Relaxed structures: MoRe on amorphous Al2O3

The learned potential PET-MAD made the oxide and the electrode by melting and quenching. DFT then relaxed the atoms toward forces of 0.1 eV/Å.

A periodic stack of oxide and electrode (Al58Mo40O87Re40), relaxed in r2SCAN:
225
Lattice="10.5 0 0 0 10.5 0 0 0 28.4884" pbc="T T T"
Al 2.345 6.007 0.074
O 8.784 2.151 0.246
Al 1.413 2.785 0.321
O 0.683 6.506 0.297
O 8.927 5.57 0.537
O 6.285 6.42 0.479
O 8.705 8.105 0.454
Al 8.283 9.9 0.531
Al 4.634 1.042 0.632
O 3.186 2.132 0.57
O 0.823 1.116 1.135
O 0.087 3.739 1.115
Al 5.021 5.473 1.301
Al 7.316 7.488 1.398
O 2.322 9.022 1.398
O 3.399 6.07 1.595
O 6.779 9.119 1.571
Al 10.349 5.422 1.718
Al 8.965 2.046 2.04
O 8.459 0.332 2.061
O 5.602 1.127 2.111
O 7.691 3.167 2.596
O 5.622 4.64 2.696
Al 0.8 0.772 2.857
O 1.031 6.032 2.923
O 7.096 6.686 2.94
Al 6.731 10.29 2.896
Al 2.114 9.166 3.059
Al 7.548 4.894 3.216
Al 2.722 6.21 3.219
Al 6.209 2.362 3.3
O 9.287 5.324 3.266
O 10.258 2.078 3.394
O 0.347 9.597 3.374
O 2.443 0.403 3.526
O 2.787 7.826 3.957
O 5.832 9.14 4.133
O 7.059 1.041 4.183
O 3.266 4.92 4.261
Al 10.494 5.986 4.42
Al 6.546 7.477 4.438
O 5.017 2.892 4.475
Al 5.093 4.704 4.487
O 7.001 4.519 4.86
Al 0.056 2.828 5.049
Al 10.448 9.222 5.096
O 5.284 6.396 5.189
O 8.053 7.801 5.194
Al 2.464 0.686 5.33
O 0.645 4.544 5.259
O 0.434 7.491 5.262
O 1.582 2.15 5.535
Al 2.339 7.976 5.75
Al 5.191 9.775 5.733
Al 7.805 1.069 5.822
O 8.985 2.573 5.809
O 1.612 9.659 5.772
O 9.156 10.199 5.809
O 4.17 0.746 5.851
Al 2.429 4.522 5.856
Al 4.913 2.368 6.199
Al 7.741 3.803 6.333
O 4.052 8.522 6.28
O 2.7 6.308 6.432
Al 8.021 8.908 6.525
O 6.739 10.151 6.512
O 6.647 2.377 6.6
O 3.913 3.798 6.626
Al 4.643 6.914 6.878
O 8.257 5.077 7.364
O 6.389 7.404 7.424
O 8.905 8.169 7.839
Al 8.045 6.579 8.23
Mo 1.889 5.997 8.445
Mo 3.689 3.882 8.855
Mo 0.345 3.908 9.216
Mo 5.786 7.977 9.254
Mo 1.326 8.305 9.494
Re 1.926 1.897 9.73
Mo 9.098 9.115 9.746
Re 4.462 1.665 9.817
Re 3.632 6.909 9.799
Mo 5.624 5.154 10.138
Re 9.514 2.072 10.223
Re 6.943 2.095 10.302
Mo 3.611 9.831 10.335
Mo 8.25 4.476 10.438
Mo 10.418 6.315 10.516
Re 6.832 9.914 10.469
Re 7.663 7.281 10.823
Mo 2.181 4.517 10.905
Re 0.809 10.485 10.913
Re 4.817 3.332 11.849
Re 2.116 7.83 11.799
Mo 8.751 0.493 12.116
Mo 2.752 1.797 12.107
Re 5.116 8.036 12.101
Re 9.927 8.388 12.139
Re 5.57 0.502 12.254
Mo 0.023 3.161 12.254
Re 6.39 5.591 12.495
Re 3.757 5.774 12.499
Mo 8.973 5.599 12.614
Mo 7.283 2.904 12.698
Re 3.11 9.846 12.868
Re 1.075 5.998 13.171
Re 7.356 8.593 13.174
Re 0.672 0.782 13.448
Mo 2.5 3.696 13.924
Re 4.678 1.884 14.189
Re 7.039 0.606 14.397
Re 1.171 8.753 14.364
Re 3.426 7.345 14.476
Re 9.243 2.273 14.6
Mo 4.989 4.54 14.589
Re 9.32 7.286 14.557
Re 5.016 9.409 14.61
Re 9.286 9.9 14.582
Re 7.774 4.756 14.73
Re 10.4 4.585 15.007
Mo 6.217 6.887 15.103
Re 2.65 0.766 15.152
Re 6.61 2.783 15.706
Re 1.203 6.633 15.938
Mo 7.331 8.915 16.215
Re 1.395 2.984 16.318
Mo 0.284 0.604 16.382
Re 3.996 2.9 16.592
Re 2.646 8.957 16.609
Mo 3.618 5.775 16.695
Mo 5.185 0.505 16.777
Mo 8.77 6.166 16.833
Mo 8.171 0.8 16.889
Mo 10.142 8.496 16.903
Mo 8.981 3.291 17.081
Mo 6.373 5.309 17.277
Mo 4.914 8.033 17.282
Mo 0.406 5.036 17.928
Mo 2.578 1.037 17.959
Re 6.423 2.618 18.257
Mo 7.429 7.752 18.534
Mo 10.485 1.893 18.71
Mo 2.388 3.658 18.784
Mo 1.803 7.19 18.754
Re 1.158 9.633 18.795
Re 9.092 9.964 18.79
Mo 4.547 4.571 18.872
Re 6.368 10.233 18.959
Mo 3.954 9.767 19.128
Mo 8.69 4.721 19.189
Re 9.861 7.24 19.194
Mo 8.194 1.737 19.695
Mo 4.513 1.919 19.659
Al 6.69 5.859 20.627
O 4.967 5.372 20.788
O 2.203 6.501 20.78
O 9.816 7.473 21.237
O 7.982 4.889 21.419
O 4.602 2.396 21.482
O 6.809 7.346 21.646
Al 3.57 5.884 21.69
Al 0.778 6.689 21.818
Al 6.956 0.127 21.936
Al 8.439 7.889 22.257
O 0.195 5.083 22.505
O 8.033 9.488 22.712
O 4.075 7.215 22.763
Al 5.623 8.04 22.783
Al 5.549 2.77 22.861
Al 8.954 4.962 22.88
O 5.305 9.795 22.878
O 6.991 1.663 23.056
O 2.768 5.116 23.111
O 1.244 7.551 23.295
O 5.852 4.28 23.618
O 8.97 6.747 23.631
Al 1.24 4.657 23.864
O 8.942 3.626 24
Al 4.35 0.037 24.13
O 4.47 1.889 24.074
Al 2.762 6.796 24.085
O 6.324 7.304 24.226
Al 8.055 2.207 24.426
O 2.58 0.383 24.596
O 1.285 3.03 24.61
Al 5.703 5.644 24.613
Al 10.399 7.218 24.734
Al 2.785 2.154 24.805
O 1.177 5.957 25.093
O 3.124 8.352 25.16
O 0.136 9.061 25.232
O 9.399 1.258 25.306
O 4.095 6.02 25.268
Al 1.834 9.518 25.47
O 5.124 0.125 25.721
Al 7.37 7.506 25.707
O 6.957 2.223 25.849
Al 5.232 1.898 25.924
Al 10.48 2.658 25.875
O 7.675 9.286 25.857
Al 9.253 10.036 25.935
O 6.771 5.755 26.053
O 3.681 2.791 26.169
O 9.191 7.107 26.29
Al 4.18 7.42 26.283
O 9.849 3.965 26.747
O 5.747 8.027 26.733
Al 6.069 9.739 26.938
O 0.983 1.903 27.203
O 1.909 9.81 27.246
Al 6.444 5.226 27.648
Al 7.239 2.08 27.728
O 3.196 7.351 27.736
O 9.662 10.146 27.699
O 5.367 2.086 27.822
Al 3.801 3.325 27.849
O 7.117 0.264 27.94
Al 0.701 0.359 28.035
O 7.346 3.841 27.98
Al 9.621 6.897 27.999
O 2.29 4.283 28.166
O 4.819 4.704 28.187
Al 9.125 3.894 28.296
O 4.537 9.978 28.289
Al 3.064 9.029 28.383

A periodic stack of oxide and electrode (Al58Mo40O87Re40), relaxed in r2SCAN:
225
Lattice="10.5 0 0 0 10.5 0 0 0 28.0483" pbc="T T T"
O 2.412 1.335 0.174
O 6.84 7.12 0.646
O 2.139 9.403 0.628
Al 8.413 1.159 0.657
Al 2.169 7.67 0.711
O 4.14 7.66 0.822
Al 7.099 3.676 0.993
O 0.644 2.88 1.115
Al 0.281 9.641 1.101
O 5.185 3.437 1.15
Al 1.61 4.386 1.231
O 2.205 6.13 1.578
O 0.406 7.894 1.574
Al 2.705 0.298 1.656
O 8.403 2.712 1.704
O 9.263 0.067 1.851
O 10.443 4.993 2.023
Al 9.928 3.322 2.24
O 1.141 0.216 2.421
O 7.067 4.918 2.358
Al 7.212 6.723 2.397
Al 4.488 7.986 2.507
Al 4.229 3.146 2.638
O 2.713 4.026 2.689
Al 10.46 6.626 2.688
O 3.8 1.442 2.806
O 3.722 9.492 2.861
O 6.182 8.064 3.018
Al 2.599 5.694 3.218
O 8.782 6.963 3.171
Al 10.207 0.563 3.328
O 4.067 6.547 3.568
O 10.086 2.361 3.717
Al 4.184 0.217 4.041
O 5.162 3.723 4.067
Al 6.992 4.314 4.093
O 1.168 6.277 4.05
O 5.966 0.071 4.429
Al 6.378 8.864 4.64
O 10.046 10.031 4.637
O 6.7 6.009 4.68
O 7.498 2.704 4.778
O 8.81 4.775 4.751
Al 8.463 6.614 4.977
Al 9.231 3.089 5.099
Al 5.033 6.392 5.073
O 7.805 8.328 5.397
Al 6.749 1.296 5.523
O 4.989 8.106 5.488
O 3.507 10.391 5.647
O 2.673 3.172 5.668
Al 4.359 3.488 5.723
Al 0.943 6.516 5.82
O 9.91 7.332 5.79
Al 9.362 9.123 5.898
O 5.209 1.948 6.206
O 8.07 0.512 6.311
O 4.611 5.189 6.256
O 2.326 7.473 6.321
O 10.197 2.416 6.435
Al 3.593 8.745 6.501
Al 1.273 3.302 6.676
O 0.68 4.994 6.705
Al 4.131 0.75 7.18
Al 9.399 1.005 7.395
O 10.159 9.751 7.423
Mo 4.764 6.072 8.214
O 1.867 2.763 8.267
Mo 2.506 7.115 8.474
Re 10.204 5.574 8.646
Mo 1.289 10.054 8.908
Mo 3.869 9.25 9.134
Mo 2.592 4.42 9.201
Mo 7.479 5.662 9.273
Mo 10.063 7.978 9.336
Mo 9.034 3.327 9.356
Mo 3.588 1.861 9.46
Mo 6.674 2.233 9.507
Mo 6.199 7.936 9.705
Re 8.747 0.576 9.835
Re 0.987 1.858 10.063
Re 5.12 4.339 10.057
Re 1.159 5.877 10.65
Re 3.984 6.551 10.732
Mo 5.802 10.477 10.728
Re 2.027 8.442 10.812
Mo 8.302 8.633 11.062
Re 9.006 5.818 11.279
Re 0.124 10.285 11.292
Re 7.326 3.751 11.492
Mo 2.938 0.597 11.567
Re 10.19 3.542 11.561
Re 2.625 3.693 11.581
Re 5.002 2.204 11.757
Re 6.478 6.507 11.779
Mo 7.83 1.062 12.051
Re 4.474 8.65 12.116
Mo 0.117 7.653 12.287
Re 4.867 4.802 12.85
Re 0.985 1.793 12.982
Mo 2.751 6.531 12.988
Mo 6.853 9.088 13.221
Mo 1.926 9.432 13.377
Mo 0.479 5.018 13.476
Re 9.72 9.792 13.64
Re 4.883 0.34 13.706
Re 9.091 2.763 13.789
Mo 8.602 7.188 13.781
Re 6.295 2.698 13.912
Mo 7.654 4.905 13.88
Mo 3.517 2.992 14.096
Re 5.542 6.925 14.282
Re 7.651 0.617 14.676
Mo 0.721 7.154 14.967
Re 3.569 8.386 15.001
Mo 2.591 0.842 15.062
Mo 3.086 5.598 15.365
Mo 0.978 3.301 15.515
Re 10.172 1.106 15.588
Re 5.448 4.575 15.607
Re 6.049 9.287 15.788
Re 9.487 4.901 15.868
Mo 8.783 8.789 15.898
Re 5.312 1.367 16.125
Re 7.651 2.962 16.234
Re 7.354 6.585 16.193
Mo 1.058 9.438 16.152
Re 3.302 2.982 16.83
Re 7.893 0.463 17.235
Re 5.03 7.434 17.242
Re 3.674 9.817 17.225
Mo 2.159 7.43 17.43
Mo 10.053 6.943 17.454
Re 1.506 1.318 17.628
Mo 1.183 4.702 17.663
Re 9.708 2.612 17.846
Re 3.817 5.356 17.822
Mo 5.679 3.448 18.039
Re 7.857 4.983 18.103
Mo 10.065 9.829 18.077
Mo 7.284 7.892 18.424
Re 4.195 1.334 18.644
Mo 6.032 10.018 18.563
Mo 1.919 9.656 18.989
Mo 7.507 2.044 19.132
Mo 9.933 4.511 19.364
Mo 5.752 5.442 19.442
O 7.054 0.306 20.373
O 7.896 8.217 20.705
O 4.767 1.706 20.863
Al 3.317 0.481 20.977
O 1.994 9.761 21.082
Al 9.117 2.356 21.228
O 9.792 0.665 21.34
O 10.374 3.655 21.271
O 5.016 4.41 21.267
Al 8.431 9.827 21.31
O 2.429 1.988 21.561
Al 6.028 0.67 21.828
Al 3.957 3.055 21.762
Al 7.487 7.087 21.932
O 4.642 9.972 21.85
O 5.637 7.088 22.004
Al 0.563 10.109 21.973
Al 1.34 3.251 22.089
O 2.571 4.48 22.316
O 7.461 5.289 22.353
O 9.854 8.904 22.37
Al 5.684 5.379 22.491
Al 4.698 8.443 22.674
O 7.532 10.328 22.76
O 8.589 2.61 23.01
O 6.173 1.823 23.171
Al 8.347 4.283 23.531
O 4.02 2.916 23.613
O 7.98 7.439 23.597
O 1.197 10.405 23.636
O 3.278 8.371 23.739
O 0.858 2.799 23.759
Al 7.775 1.171 23.943
Al 3.367 4.499 23.877
Al 9.386 8.435 23.976
O 4.945 5.345 24.095
O 5.655 8.745 24.13
O 9.743 4.937 24.415
Al 1.843 8.985 24.504
Al 0.549 1.262 24.574
Al 5.169 1.947 24.644
O 0.403 8.008 24.848
O 9.385 0.765 24.91
Al 0.675 4.09 24.945
Al 6.996 8.075 24.987
O 4.1 0.598 25.096
O 7.431 4.343 25.09
O 2.226 4.95 25.127
Al 4.312 9.321 25.16
O 6.679 1.001 25.409
O 8.449 8.964 25.441
Al 5.784 4.978 25.689
O 1.538 1.469 25.983
O 2.694 9.369 26.005
O 5.109 3.293 26.084
O 6.707 6.7 26.126
Al 8.939 4.57 26.169
O 10.401 3.577 26.446
Al 9.155 10.304 26.542
Al 0.189 7.603 26.601
O 5.489 8.934 26.586
Al 2.986 0.578 26.678
Al 2.764 5.491 26.773
O 4.496 5.938 26.758
O 9.423 6.361 26.759
Al 6.245 0.134 26.901
O 1.746 6.928 27.144
O 10.283 9.131 27.369
O 4.713 0.807 27.533
Al 0.853 2.202 27.544
Al 7.85 6.429 27.481
O 9.828 1.187 27.571
Al 5.307 7.389 27.56
Al 5.205 2.487 27.69
O 2.328 4.14 27.715
O 7.766 4.682 27.664
O 7.742 10.258 27.682
O 6.919 2.127 27.997

A periodic stack of oxide and electrode (Al58Mo40O87Re40), relaxed in r2SCAN:
225
Lattice="10.5 0 0 0 10.5 0 0 0 28.1768" pbc="T T T"
O 0.391 10.248 0.05
O 6.341 10.318 0.198
O 8.522 1.506 0.303
O 6.122 7.186 0.361
Al 7.035 8.669 0.505
Al 6.961 5.7 0.756
Al 9.86 7.014 0.754
Al 10.095 0.956 0.912
Al 3.979 5.962 1.206
Al 2.734 1.381 1.364
O 5.475 4.892 1.414
Al 2.31 8.564 1.418
O 8.472 6.253 1.626
Al 7.491 0.668 1.668
O 0.883 7.431 1.691
O 0.999 1.743 1.858
O 3.722 2.705 1.961
O 6.456 2.003 2.073
O 3.723 7.592 2.093
O 7.408 9.35 2.115
O 2.717 10.232 2.11
O 2.763 5.135 2.211
O 9.251 0.645 2.449
Al 5.444 3.342 2.38
Al 1.521 6.085 3.078
Al 2.993 3.635 3.337
O 10.407 5.405 3.345
Al 8.684 5.839 3.336
Al 0.043 1.237 3.44
O 7.574 4.516 3.627
Al 7.397 8.843 3.794
Al 2.694 0.167 3.851
Al 4.045 7.801 3.948
O 4.709 3.937 3.95
O 8.508 7.454 4.146
O 3.012 1.884 4.241
O 2.18 7.332 4.19
O 5.909 7.902 4.158
O 1.009 0 4.35
O 10.189 2.595 4.441
O 1.921 4.514 4.427
O 3.798 9.525 4.539
Al 0.213 4.308 4.827
O 7.686 10.24 4.751
Al 7.69 4.303 5.364
Al 4.718 4.924 5.427
O 4.24 6.621 5.413
O 9.19 5.35 5.541
Al 4.013 2.116 5.725
O 5.38 1.006 5.765
Al 9.114 7.182 5.824
Al 7.136 0.888 5.91
O 6.363 5.374 5.927
Al 5.974 7.236 5.866
Al 1.801 7.406 5.94
O 0.104 8.147 5.856
O 7.99 2.568 5.957
Al 0.732 9.833 6.065
Al 9.796 2.211 6.216
Al 4.147 9.964 6.27
O 0.327 3.613 6.545
O 4.108 3.702 6.515
O 2.38 8.993 6.642
O 10.316 0.642 6.696
O 3.141 0.939 6.758
O 7.648 7.646 6.783
O 5.362 8.751 6.76
O 1.604 6.099 7.041
O 7.505 0.121 7.483
Al 1.301 4.487 7.71
Al 6.811 8.99 7.85
Mo 2.985 1.85 8.57
Mo 3.931 4.057 8.706
Mo 8.561 6.949 8.962
Mo 2.649 8.73 8.978
Mo 0.651 6.772 9.129
Re 8.296 0.681 9.326
Mo 9.577 4.689 9.413
Re 0.023 9.744 9.45
Mo 0.461 1.827 9.776
Mo 5.403 1.866 10.032
Re 7.802 3.029 10.013
Re 6.014 9.936 10.125
Mo 1.641 4.033 10.2
Re 6.19 7.362 10.205
Re 2.691 0.289 10.323
Mo 5.67 4.85 10.395
Mo 3.333 6.107 10.737
Mo 8.877 8.489 10.879
Re 1.358 8.361 11.128
Re 8.088 5.562 11.276
Re 4.113 8.521 11.292
Re 3.884 3.23 11.52
Re 0.17 6.104 11.747
Re 7.672 0.909 11.8
Mo 9.712 3.081 11.801
Re 10.307 0.284 11.853
Re 4.647 0.748 12.227
Re 6.681 9.114 12.423
Mo 1.747 1.953 12.461
Mo 6.68 3.198 12.596
Re 1.907 4.559 12.794
Mo 5.749 6.782 12.792
Mo 2.438 9.961 12.958
Re 2.789 6.974 13.232
Mo 8.528 7.129 13.444
Re 0.239 8.481 13.413
Mo 4.61 4.753 13.601
Re 8.834 4.566 13.671
Re 8.689 9.918 13.867
Mo 4.634 8.998 14.047
Mo 9.019 1.905 14.22
Re 6.169 0.732 14.33
Mo 3.988 2.462 14.349
Re 0.905 0.506 14.745
Re 0.847 3.288 14.708
Re 0.242 6.102 14.725
Re 6.829 5.639 15.125
Re 6.845 3.068 15.235
Re 2.061 8.329 15.242
Mo 7.026 8.381 15.172
Mo 2.513 5.145 15.499
Mo 4.56 6.89 15.526
Mo 3.528 0.169 15.621
Mo 9.922 9.117 16.116
Re 9.266 4.138 16.162
Re 7.87 0.561 16.436
Mo 4.748 4.27 16.516
Re 2.494 2.301 16.592
Re 8.685 6.747 16.638
Re 10.283 1.796 16.73
Re 5.64 9.716 16.816
Mo 5.435 1.811 17.127
Re 0.935 7.004 17.067
Mo 3.558 8.433 17.496
Mo 1.399 10.171 17.522
Re 0.927 4.269 17.6
Re 7.104 4.57 17.675
Mo 5.9 6.995 17.708
Mo 7.804 8.793 17.975
Re 8.162 2.376 18.106
Re 3.333 5.884 18.11
Mo 3.673 0.606 18.494
Re 9.554 0.211 18.628
Mo 3.323 3.254 18.79
Mo 9.463 5.48 18.786
Mo 10.053 8.098 18.925
Mo 1.129 2.109 19.109
Re 5.478 5.089 19.347
Mo 1.956 8.358 19.375
Mo 1.657 5.891 19.749
Al 8.084 1.618 20.793
Al 8.269 9.29 20.782
O 9.435 0.267 20.915
O 9.134 5.585 20.886
O 10.009 8.435 21.086
O 6.354 5.453 21.191
O 2.174 9.24 21.212
O 7.044 10.498 21.332
O 6.783 2.896 21.376
O 4.573 0.854 21.455
O 1.139 1.417 21.463
Al 7.94 4.356 21.55
O 2.783 6.016 21.542
O 4.901 8.214 21.535
Al 0.486 9.967 21.585
Al 2.909 1.463 21.704
O 9.136 2.904 21.682
Al 3.113 7.789 21.794
Al 6.193 7.033 21.936
Al 9.34 7.035 21.918
O 7.741 7.88 21.934
Al 5.492 9.911 21.922
O 3.621 3.141 22.007
Al 5.295 2.426 22.101
Al 0.178 2.621 22.4
Al 2.763 4.604 22.614
O 0.946 4.234 22.72
O 8.44 5.158 23.261
O 10.49 6.946 23.339
O 0.549 9.732 23.343
O 2.854 0.916 23.477
O 2.859 7.756 23.517
Al 10.275 5.246 23.689
O 5.892 6.706 23.681
O 5.261 9.802 23.664
O 5.608 2.01 23.795
O 0.237 2.019 24.048
O 3.558 5.054 24.073
Al 4.087 6.67 24.283
Al 1.35 0.484 24.375
Al 4.38 0.777 24.418
Al 1.163 8.178 24.395
Al 7.203 5.727 24.497
O 6.41 4.433 25.228
Al 5.659 9.018 25.23
Al 5.571 2.988 25.306
O 0.082 4.733 25.324
O 2.023 9.565 25.346
O 3.949 2.332 25.537
Al 0.298 2.869 25.666
O 8.382 6.313 25.737
O 1.892 6.83 25.737
O 4.545 7.661 25.716
O 7.269 8.812 25.723
O 10.351 8.549 25.862
O 4.87 10.435 25.967
O 1.268 1.332 26.085
Al 8.709 8.046 26.227
O 9.222 3.112 26.456
Al 2.688 2.214 26.68
Al 9.166 4.962 26.665
O 6.259 2.217 26.845
O 1.704 3.658 26.831
Al 1.504 5.435 26.797
Al 3.165 7.506 26.783
Al 1.07 9.523 26.836
Al 5.269 0.809 27.419
Al 7.827 2.763 27.486
O 10.428 5.811 27.696
O 3.122 6.039 27.802
O 2.439 8.709 27.831
O 7.786 4.529 27.871
O 3.526 1.293 27.957
O 8.71 8.128 28.036

A periodic stack of oxide and electrode (Al58Mo40O87Re40), relaxed in r2SCAN:
225
Lattice="10.5 0 0 0 10.5 0 0 0 27.3292" pbc="T T T"
O 8.191 0.299 0.071
O 8.055 2.924 0.275
Al 4.934 4.978 0.266
Al 7.666 6.951 0.419
O 5.904 6.385 0.545
O 5.354 3.245 0.553
O 3.204 5.088 0.7
O 3.759 8.334 0.757
O 4.546 0.599 0.901
Al 2.135 7.484 0.975
O 0.716 6.225 1.073
Al 2.931 10.025 1.059
Al 0.676 1.947 1.216
O 6.957 8.446 1.409
Al 6.904 3.069 1.565
O 1.513 3.37 1.679
Al 5.269 7.859 1.701
O 1.459 8.992 1.699
Al 8.457 0.561 1.765
O 2.083 0.975 1.78
O 8.495 6.662 2.023
O 9.801 1.639 2.243
Al 2.122 4.976 2.213
O 6.886 1.338 2.257
O 9.269 9.607 2.325
Al 10.114 6.245 2.513
Al 5.297 0.577 2.559
O 2.705 6.677 2.563
O 6.74 4.365 2.68
Al 8.196 8.303 2.699
O 4.988 9.348 2.805
Al 2.584 2.34 2.922
O 3.198 4.007 3.344
Al 0.513 9.096 3.296
O 0.595 5.132 3.426
O 5.354 6.94 3.424
O 4.167 1.604 3.493
O 9.975 7.61 3.728
Al 10.114 1.49 3.989
Al 6.523 5.503 3.979
Al 3.296 7.287 4.117
O 1.296 2.081 4.178
O 7.505 8.488 4.341
O 2 8.595 4.308
Al 5.708 8.821 4.377
O 10.413 10.293 4.521
O 8.567 1.819 4.623
O 5.879 0.116 4.771
Al 3.802 4.4 4.925
O 7.868 5.986 5.048
Al 1.055 5.189 5.096
O 5.489 4.686 5.226
O 2.771 5.842 5.179
Al 8.819 7.426 5.202
Al 4.512 1.361 5.26
O 4.252 8.36 5.336
Al 7.247 1.128 5.449
Al 2.759 9.321 5.747
O 3.035 0.542 5.804
Al 1.756 2.069 5.914
O 3.425 2.966 5.946
O 5.914 2.148 6.049
O 0.924 3.767 6.141
O 0.089 6.13 6.226
Al 9.815 10.24 6.227
O 9.633 8.452 6.458
O 8.104 0.131 6.625
O 0.41 1.107 6.672
Al 6.084 3.784 6.725
O 1.752 8.807 7.082
O 7.799 3.631 7.214
Al 0.522 7.529 7.293
Al 0.352 4.735 7.612
Mo 7.781 5.562 8.025
Mo 3.466 3.417 8.139
Mo 2.898 5.862 8.306
Mo 7.598 0.13 8.588
Mo 0.762 1.304 8.649
Mo 6.248 8.057 8.662
Re 5.49 4.79 9.141
Mo 9.075 7.987 9.15
Mo 1.427 9.475 9.129
Mo 7.838 2.75 9.153
Mo 3.252 1.267 9.698
Re 9.344 4.904 9.738
Mo 1.357 3.449 9.778
Re 1.066 6.695 9.797
Mo 4.268 7.351 9.933
Mo 9.525 0.175 10.044
Mo 5.43 10.069 10.02
Re 7.031 6.428 10.381
Re 5.155 2.809 10.535
Mo 3.137 5.061 10.708
Mo 7.736 9.012 11.13
Re 2.882 9.22 11.145
Re 7.16 1.368 11.246
Mo 9.702 2.608 11.213
Re 0.274 8.748 11.528
Re 1.385 0.923 11.583
Re 9.366 6.639 11.614
Mo 7.437 4.143 11.77
Re 2.932 2.934 12.021
Mo 0.77 4.856 12.035
Re 4.349 0.582 12.196
Re 5.118 5.224 12.209
Re 5.347 8.135 12.165
Re 2.608 7.067 12.445
Re 9.514 0.324 12.775
Re 7.268 6.642 13.139
Mo 6.618 10.309 13.223
Re 5.46 2.633 13.4
Re 0.644 2.687 13.627
Re 9.306 4.578 13.717
Mo 8.153 2.264 13.807
Re 0.331 6.791 13.781
Re 8.962 8.554 13.765
Re 1.333 9.444 13.766
Re 3.92 9.124 14.023
Mo 2.734 4.579 14.051
Mo 2.926 1.372 14.272
Mo 4.706 6.424 14.521
Re 6.688 4.508 14.617
Re 6.52 8.383 15.068
Re 0.22 0.711 15.229
Re 5.185 0.45 15.325
Re 2.267 7.456 15.255
Re 8.113 0.058 15.425
Mo 8.42 6.447 15.515
Re 4.485 3.478 15.834
Mo 9.499 2.906 16.097
Re 0.365 5.512 16.055
Mo 10.339 8.64 16.115
Re 1.853 2.814 16.161
Re 6.837 2.29 16.303
Re 2.405 10.205 16.433
Mo 4.359 8.333 16.718
Mo 3.023 5.423 16.869
Re 5.923 6.131 16.884
Re 7.813 8.366 17.311
Re 8.032 4.491 17.362
Mo 4.016 1.496 17.567
Mo 8.822 0.471 17.692
Mo 1.793 7.64 17.73
Re 6.113 10.321 17.673
Mo 0.828 1.164 17.897
Re 9.645 6.741 17.885
Mo 0.467 3.812 18.011
Mo 5.443 4.023 18.213
Mo 3.03 3.563 18.721
Mo 7.106 1.944 18.771
Mo 4.027 6.399 18.973
Mo 4.202 9.484 18.996
Mo 6.032 7.787 19.126
Al 8.843 4.673 19.831
O 9.465 6.364 19.829
O 0.257 0.798 20.038
O 3.072 0.076 20.58
O 10.27 3.527 20.564
Al 3.907 1.765 20.691
O 7.917 2.082 20.733
Al 1.331 10.11 20.703
O 1.138 8.358 20.776
Al 9.645 1.831 20.907
Al 10.004 7.553 21.006
O 5.268 3.087 21.068
O 2.747 3.451 21.113
O 6.458 7.562 21.228
O 9.007 8.954 21.249
O 7.851 4.678 21.342
Al 1.157 4.229 21.456
O 1.099 5.984 21.481
O 3.705 6.073 21.508
Al 6.915 3.221 21.654
Al 4.251 4.38 21.794
Al 2.281 7.301 21.777
O 3.733 8.432 22.007
Al 7.51 8.876 22.077
Al 7.53 6.209 22.282
O 9.303 6.561 22.368
Al 4.961 7.135 22.363
O 1.506 10.445 22.443
O 4.16 1.155 22.525
Al 3.299 10.085 22.543
O 5.859 5.425 22.588
O 9.543 1.295 22.677
O 6.899 10.338 22.673
O 0.672 4.289 23.18
O 6.753 2.475 23.29
Al 0.228 6.083 23.277
Al 7.859 1.047 23.388
O 7.327 7.685 23.437
O 4.318 3.786 23.544
O 1.471 7.42 23.512
Al 0.422 0.616 23.605
Al 4.997 2.143 23.727
O 4.897 6.986 24.231
O 3.24 9.5 24.281
Al 5.223 5.186 24.397
O 1.118 1.985 24.511
Al 0.357 3.584 24.747
O 9.938 5.881 24.863
Al 1.727 8.563 24.909
Al 6.487 7.563 24.978
O 0.683 10.042 24.991
O 8.203 0.659 25.071
O 6.888 5.518 25.103
O 9.164 3.32 25.253
O 4.866 1.336 25.364
Al 4.288 10.087 25.542
Al 8.504 4.979 25.572
O 5.852 9.3 25.587
O 4.341 4.74 25.907
Al 1.542 1.015 25.981
O 1.151 4.559 26.046
O 7.781 8.007 26.223
Al 7.522 9.792 26.153
Al 8.803 1.842 26.449
O 1.472 7.503 26.381
O 2.803 2.423 26.624
Al 2.743 4.181 26.573
Al 0.228 6.121 26.566
O 2.774 10.324 26.585
O 0.118 1.563 26.933
Al 4.455 1.931 27.068
O 8.939 5.792 27.065
